Relaxed structures from a DFT study of these cases:
- WF6 adsorbed on bare Co(0001)
- the reaction WF6 → WF5* + F* on bare Co(0001)

They can include metastable forms and reference structures, such as a clean host or a free molecule. Learned potentials proposed many of the starting structures, and made any amorphous part.

A slab (Co64F6W, net moment 114.1 μB), relaxed in r2SCAN+rVV10 with the first 32 atoms held:
71
Lattice="9.8533 0 0 -4.9267 8.5332 0 0 0 25" pbc="T T F"
Co 0 1.422 6
Co 2.463 1.422 6
Co 4.927 1.422 6
Co 7.39 1.422 6
Co -1.232 3.556 6
Co 1.232 3.556 6
Co 3.695 3.556 6
Co 6.158 3.556 6
Co -2.463 5.689 6
Co 0 5.689 6
Co 2.463 5.689 6
Co 4.927 5.689 6
Co -3.695 7.822 6
Co -1.232 7.822 6
Co 1.232 7.822 6
Co 3.695 7.822 6
Co 1.232 0.711 8.001
Co 3.695 0.711 8.001
Co 6.158 0.711 8.001
Co 8.622 0.711 8.001
Co 0 2.844 8.001
Co 2.463 2.844 8.001
Co 4.927 2.844 8.001
Co 7.39 2.844 8.001
Co -1.232 4.978 8.001
Co 1.232 4.978 8.001
Co 3.695 4.978 8.001
Co 6.158 4.978 8.001
Co -2.463 7.111 8.001
Co 0 7.111 8.001
Co 2.463 7.111 8.001
Co 4.927 7.111 8.001
Co 7.383 1.43 10.044
Co -1.238 3.559 10.05
Co -0.01 5.689 10.045
Co 4.925 5.69 10.045
Co 0.006 1.419 10.07
Co 2.456 1.424 10.147
Co 4.909 1.419 10.07
Co 1.237 3.552 10.071
Co 3.678 3.552 10.07
Co 6.152 3.559 10.05
Co -2.469 5.692 10.05
Co 2.457 5.695 10.054
Co -3.701 7.838 10.07
Co -1.238 7.838 10.07
Co 1.227 7.824 10.054
Co 3.687 7.824 10.053
Co 6.17 0.713 11.966
Co 8.597 0.713 11.965
Co -0.022 2.857 11.96
Co 4.938 2.858 11.959
Co 7.385 2.851 11.977
Co -1.238 4.979 11.978
Co 1.22 4.998 11.968
Co 3.697 4.999 11.965
Co 6.156 4.98 11.979
Co -2.468 7.094 11.96
Co 0.007 7.098 11.966
Co 2.458 7.115 11.979
Co 4.911 7.099 11.965
Co 1.193 0.695 12.073
Co 3.722 0.694 12.07
Co 2.458 2.884 12.072
F 1.151 0.655 14.186
F 3.74 0.691 14.204
F 2.492 2.87 14.205
W 2.437 1.391 15.453
F 1.083 2.303 16.3
F -2.386 8.297 16.302
F 3.678 2.105 16.636

A slab (Co64F6W, net moment 114.2 μB), relaxed in r2SCAN+rVV10 with the first 32 atoms held:
71
Lattice="9.8533 0 0 -4.9267 8.5332 0 0 0 25" pbc="T T F"
Co 0 1.422 6
Co 2.463 1.422 6
Co 4.927 1.422 6
Co 7.39 1.422 6
Co -1.232 3.556 6
Co 1.232 3.556 6
Co 3.695 3.556 6
Co 6.158 3.556 6
Co -2.463 5.689 6
Co 0 5.689 6
Co 2.463 5.689 6
Co 4.927 5.689 6
Co -3.695 7.822 6
Co -1.232 7.822 6
Co 1.232 7.822 6
Co 3.695 7.822 6
Co 1.232 0.711 8.001
Co 3.695 0.711 8.001
Co 6.158 0.711 8.001
Co 8.622 0.711 8.001
Co 0 2.844 8.001
Co 2.463 2.844 8.001
Co 4.927 2.844 8.001
Co 7.39 2.844 8.001
Co -1.232 4.978 8.001
Co 1.232 4.978 8.001
Co 3.695 4.978 8.001
Co 6.158 4.978 8.001
Co -2.463 7.111 8.001
Co 0 7.111 8.001
Co 2.463 7.111 8.001
Co 4.927 7.111 8.001
Co -0.056 1.449 10.04
Co 2.506 1.448 10.039
Co 6.153 3.552 10.032
Co -0.008 5.693 10.041
Co 2.461 5.693 10.041
Co -3.701 7.787 10.043
Co 1.227 7.823 10.05
Co 4.918 1.413 10.075
Co 7.387 1.413 10.073
Co 1.226 3.548 10.085
Co -1.238 3.562 10.055
Co 3.69 3.562 10.056
Co -2.466 5.695 10.074
Co 4.917 5.694 10.074
Co -1.258 7.836 10.098
Co 3.71 7.836 10.098
Co 1.227 0.702 11.8
Co 6.154 0.714 11.975
Co 4.914 2.847 11.963
Co 7.392 2.847 11.961
Co 6.153 4.944 11.962
Co -1.214 4.958 11.963
Co 1.227 5.024 11.959
Co 3.668 4.958 11.965
Co 0.002 7.12 11.964
Co 2.453 7.12 11.966
Co 3.683 0.723 12.101
Co 8.624 0.723 12.102
Co 0.031 2.857 12.051
Co 2.424 2.857 12.052
Co -2.452 7.066 12.067
Co 4.907 7.066 12.07
F 1.227 2.362 13.806
W 1.229 0.22 14.062
F 3.11 0.866 14.114
F 9.2 0.866 14.112
F -2.544 7.184 14.18
F 5.003 7.183 14.182
F 1.226 0.801 15.842

A slab (Co64F6W, net moment 114.1 μB), relaxed in r2SCAN+rVV10 with the first 32 atoms held:
71
Lattice="9.8533 0 0 -4.9267 8.5332 0 0 0 25" pbc="T T F"
Co 0 1.422 6
Co 2.463 1.422 6
Co 4.927 1.422 6
Co 7.39 1.422 6
Co -1.232 3.556 6
Co 1.232 3.556 6
Co 3.695 3.556 6
Co 6.158 3.556 6
Co -2.463 5.689 6
Co 0 5.689 6
Co 2.463 5.689 6
Co 4.927 5.689 6
Co -3.695 7.822 6
Co -1.232 7.822 6
Co 1.232 7.822 6
Co 3.695 7.822 6
Co 1.232 0.711 8.001
Co 3.695 0.711 8.001
Co 6.158 0.711 8.001
Co 8.622 0.711 8.001
Co 0 2.844 8.001
Co 2.463 2.844 8.001
Co 4.927 2.844 8.001
Co 7.39 2.844 8.001
Co -1.232 4.978 8.001
Co 1.232 4.978 8.001
Co 3.695 4.978 8.001
Co 6.158 4.978 8.001
Co -2.463 7.111 8.001
Co 0 7.111 8.001
Co 2.463 7.111 8.001
Co 4.927 7.111 8.001
Co 4.921 1.426 10.05
Co 1.23 3.556 10.046
Co 6.148 3.556 10.044
Co -1.237 7.83 10.044
Co -0.017 1.419 10.072
Co 2.458 1.426 10.05
Co 7.395 1.419 10.069
Co -1.237 3.561 10.054
Co 3.689 3.559 10.05
Co -2.467 5.691 10.053
Co -0.007 5.691 10.054
Co 2.457 5.705 10.072
Co 4.921 5.705 10.07
Co -3.712 7.819 10.07
Co 1.237 7.819 10.069
Co 3.69 7.825 10.147
Co 1.244 0.724 11.961
Co 3.69 0.717 11.977
Co 6.136 0.724 11.958
Co 2.46 2.847 11.979
Co 4.919 2.847 11.977
Co 0.002 2.865 11.968
Co 7.378 2.863 11.965
Co -1.237 4.981 11.979
Co 1.215 4.965 11.968
Co 3.69 4.961 11.96
Co 6.164 4.964 11.964
Co -2.449 7.112 11.964
Co -0.022 7.112 11.965
Co 8.618 0.751 12.072
Co 2.427 7.095 12.072
Co 4.956 7.094 12.072
F 8.598 0.752 14.202
F 2.418 7.11 14.205
F 5.004 7.067 14.185
W 3.723 7.808 15.454
F 0.153 0.185 16.297
F 3.616 6.179 16.3
F 2.487 8.525 16.64

A slab (Co64F6W, net moment 114.5 μB), relaxed in r2SCAN+rVV10 with the first 32 atoms held:
71
Lattice="9.8533 0 0 -4.9267 8.5332 0 0 0 25" pbc="T T F"
Co 0 1.422 6
Co 2.463 1.422 6
Co 4.927 1.422 6
Co 7.39 1.422 6
Co -1.232 3.556 6
Co 1.232 3.556 6
Co 3.695 3.556 6
Co 6.158 3.556 6
Co -2.463 5.689 6
Co 0 5.689 6
Co 2.463 5.689 6
Co 4.927 5.689 6
Co -3.695 7.822 6
Co -1.232 7.822 6
Co 1.232 7.822 6
Co 3.695 7.822 6
Co 1.232 0.711 8.001
Co 3.695 0.711 8.001
Co 6.158 0.711 8.001
Co 8.622 0.711 8.001
Co 0 2.844 8.001
Co 2.463 2.844 8.001
Co 4.927 2.844 8.001
Co 7.39 2.844 8.001
Co -1.232 4.978 8.001
Co 1.232 4.978 8.001
Co 3.695 4.978 8.001
Co 6.158 4.978 8.001
Co -2.463 7.111 8.001
Co 0 7.111 8.001
Co 2.463 7.111 8.001
Co 4.927 7.111 8.001
Co 2.456 1.373 10.047
Co 7.383 1.425 10.038
Co 1.18 3.583 10.047
Co 3.72 3.575 10.021
Co -2.465 5.694 10.028
Co 1.23 7.827 10.039
Co 3.689 7.823 10.039
Co 0.013 1.435 10.093
Co 4.898 1.431 10.097
Co -1.241 3.555 10.07
Co 6.146 3.555 10.069
Co 0.007 5.697 10.073
Co 2.452 5.668 10.098
Co 4.915 5.687 10.068
Co -3.705 7.823 10.07
Co -1.227 7.833 10.074
Co 2.452 2.843 11.796
Co 6.148 0.718 11.961
Co 8.589 0.697 11.953
Co 7.364 2.841 11.961
Co -1.231 4.998 11.962
Co 6.194 5.003 11.962
Co -2.45 7.11 11.963
Co 0.017 7.126 11.975
Co 2.46 7.105 11.962
Co 4.906 7.098 11.963
Co 1.2 0.675 12.07
Co 3.699 0.728 12.113
Co -0.051 2.842 12.068
Co 4.951 2.865 12.074
Co 1.244 4.981 12.117
Co 3.721 4.998 12.075
F 3.875 3.661 13.735
F 3.502 1.288 14.124
W 1.99 2.573 14.066
F 1.633 4.527 14.123
F 1.215 0.792 14.191
F 0.061 2.796 14.189
F 2.542 2.896 15.825

A slab (Co64F6W, net moment 114.1 μB), relaxed in r2SCAN+rVV10 with the first 32 atoms held:
71
Lattice="9.8533 0 0 -4.9267 8.5332 0 0 0 25" pbc="T T F"
Co 0 1.422 6
Co 2.463 1.422 6
Co 4.927 1.422 6
Co 7.39 1.422 6
Co -1.232 3.556 6
Co 1.232 3.556 6
Co 3.695 3.556 6
Co 6.158 3.556 6
Co -2.463 5.689 6
Co 0 5.689 6
Co 2.463 5.689 6
Co 4.927 5.689 6
Co -3.695 7.822 6
Co -1.232 7.822 6
Co 1.232 7.822 6
Co 3.695 7.822 6
Co 1.232 0.711 8.001
Co 3.695 0.711 8.001
Co 6.158 0.711 8.001
Co 8.622 0.711 8.001
Co 0 2.844 8.001
Co 2.463 2.844 8.001
Co 4.927 2.844 8.001
Co 7.39 2.844 8.001
Co -1.232 4.978 8.001
Co 1.232 4.978 8.001
Co 3.695 4.978 8.001
Co 6.158 4.978 8.001
Co -2.463 7.111 8.001
Co 0 7.111 8.001
Co 2.463 7.111 8.001
Co 4.927 7.111 8.001
Co 7.384 1.431 10.046
Co -1.238 3.559 10.049
Co -0.01 5.69 10.044
Co 4.926 5.69 10.045
Co 0.005 1.419 10.07
Co 2.457 1.427 10.148
Co 4.909 1.419 10.071
Co 1.237 3.553 10.069
Co 3.678 3.553 10.071
Co 6.152 3.559 10.05
Co -2.469 5.693 10.05
Co 2.458 5.695 10.053
Co -3.701 7.839 10.071
Co -1.238 7.839 10.07
Co 1.228 7.825 10.054
Co 3.687 7.825 10.054
Co 6.173 0.711 11.967
Co 8.598 0.711 11.966
Co 7.385 2.849 11.978
Co -0.022 2.857 11.959
Co 4.939 2.857 11.961
Co -1.238 4.979 11.977
Co 1.218 4.998 11.964
Co 3.699 4.998 11.966
Co 6.155 4.979 11.978
Co -2.468 7.094 11.96
Co 0.007 7.099 11.964
Co 2.459 7.114 11.979
Co 4.911 7.099 11.966
Co 1.194 0.696 12.072
Co 3.723 0.696 12.071
Co 2.458 2.886 12.073
F 1.194 0.689 14.208
F 3.711 0.683 14.204
F 2.454 2.946 14.184
W 2.455 1.466 15.453
F 0.996 2.185 16.31
F 3.917 2.19 16.303
F 2.46 0.027 16.625

A slab (Co64F6W, net moment 114.2 μB), relaxed in r2SCAN+rVV10 with the first 32 atoms held:
71
Lattice="9.8533 0 0 -4.9267 8.5332 0 0 0 25" pbc="T T F"
Co 0 1.422 6
Co 2.463 1.422 6
Co 4.927 1.422 6
Co 7.39 1.422 6
Co -1.232 3.556 6
Co 1.232 3.556 6
Co 3.695 3.556 6
Co 6.158 3.556 6
Co -2.463 5.689 6
Co 0 5.689 6
Co 2.463 5.689 6
Co 4.927 5.689 6
Co -3.695 7.822 6
Co -1.232 7.822 6
Co 1.232 7.822 6
Co 3.695 7.822 6
Co 1.232 0.711 8.001
Co 3.695 0.711 8.001
Co 6.158 0.711 8.001
Co 8.622 0.711 8.001
Co 0 2.844 8.001
Co 2.463 2.844 8.001
Co 4.927 2.844 8.001
Co 7.39 2.844 8.001
Co -1.232 4.978 8.001
Co 1.232 4.978 8.001
Co 3.695 4.978 8.001
Co 6.158 4.978 8.001
Co -2.463 7.111 8.001
Co 0 7.111 8.001
Co 2.463 7.111 8.001
Co 4.927 7.111 8.001
Co 4.921 1.431 10.044
Co 4.921 5.693 10.05
Co -0.005 1.408 10.115
Co 2.445 1.421 10.073
Co 7.397 1.421 10.073
Co -1.237 3.559 10.052
Co 1.226 3.559 10.052
Co 3.69 3.559 10.057
Co 6.152 3.559 10.056
Co -2.471 5.691 10.054
Co -0.006 5.691 10.06
Co 2.46 5.691 10.054
Co -3.698 7.837 10.077
Co -1.234 7.824 10.054
Co 1.224 7.823 10.054
Co 3.687 7.837 10.078
Co 3.706 0.715 11.964
Co 6.137 0.714 11.963
Co 4.922 2.849 11.981
Co -0.005 2.874 11.973
Co 2.467 2.863 11.97
Co 7.376 2.862 11.969
Co -1.237 4.984 11.981
Co 1.227 4.984 11.981
Co 3.691 4.981 11.981
Co 6.152 4.982 11.981
Co -2.457 7.1 11.97
Co -0.005 7.11 11.981
Co 2.447 7.099 11.972
Co 4.922 7.096 11.967
Co 1.251 0.715 12.078
Co 8.592 0.714 12.077
F 1.324 0.743 14.192
F 8.526 0.731 14.19
F -0.02 2.564 15.437
F 4.94 7.431 15.412
W -0.003 0.729 15.609
F 8.531 0.678 16.903
F 1.315 0.765 16.906

A slab (Co64F6W, net moment 115 μB), relaxed in r2SCAN+rVV10 with the first 32 atoms held:
71
Lattice="9.8533 0 0 -4.9267 8.5332 0 0 0 25" pbc="T T F"
Co 0 1.422 6
Co 2.463 1.422 6
Co 4.927 1.422 6
Co 7.39 1.422 6
Co -1.232 3.556 6
Co 1.232 3.556 6
Co 3.695 3.556 6
Co 6.158 3.556 6
Co -2.463 5.689 6
Co 0 5.689 6
Co 2.463 5.689 6
Co 4.927 5.689 6
Co -3.695 7.822 6
Co -1.232 7.822 6
Co 1.232 7.822 6
Co 3.695 7.822 6
Co 1.232 0.711 8.001
Co 3.695 0.711 8.001
Co 6.158 0.711 8.001
Co 8.622 0.711 8.001
Co 0 2.844 8.001
Co 2.463 2.844 8.001
Co 4.927 2.844 8.001
Co 7.39 2.844 8.001
Co -1.232 4.978 8.001
Co 1.232 4.978 8.001
Co 3.695 4.978 8.001
Co 6.158 4.978 8.001
Co -2.463 7.111 8.001
Co 0 7.111 8.001
Co 2.463 7.111 8.001
Co 4.927 7.111 8.001
Co 7.389 1.426 10.031
Co 1.213 3.576 10.025
Co -2.46 5.692 10.047
Co 3.685 7.826 10.04
Co 0.015 1.417 10.068
Co 2.456 1.398 10.082
Co 4.904 1.437 10.071
Co -1.235 3.568 10.058
Co 3.714 3.57 10.083
Co 6.148 3.554 10.063
Co -0.005 5.693 10.084
Co 2.464 5.676 10.091
Co 4.909 5.689 10.058
Co -3.703 7.837 10.061
Co -1.229 7.824 10.08
Co 1.219 7.813 10.05
Co 6.182 0.704 11.937
Co -0.011 2.826 11.948
Co 2.429 2.862 11.932
Co 3.723 0.685 12.042
Co 8.611 0.719 11.957
Co 4.971 2.843 12.046
Co 7.405 2.841 11.954
Co 1.255 4.948 12.039
Co -1.288 4.963 12.041
Co 6.153 4.998 11.951
Co -2.511 7.12 11.952
Co 0.013 7.146 12.031
Co 2.489 7.133 11.954
Co 4.918 7.111 11.962
Co 1.208 0.72 12.122
Co 3.681 4.998 12.106
F -0.004 5.7 13.438
F 1.414 1.266 14.134
W 2.943 2.559 14.105
F 3.266 4.544 14.11
F 3.72 0.779 14.179
F 4.865 2.811 14.19
F 1.814 3.212 15.42
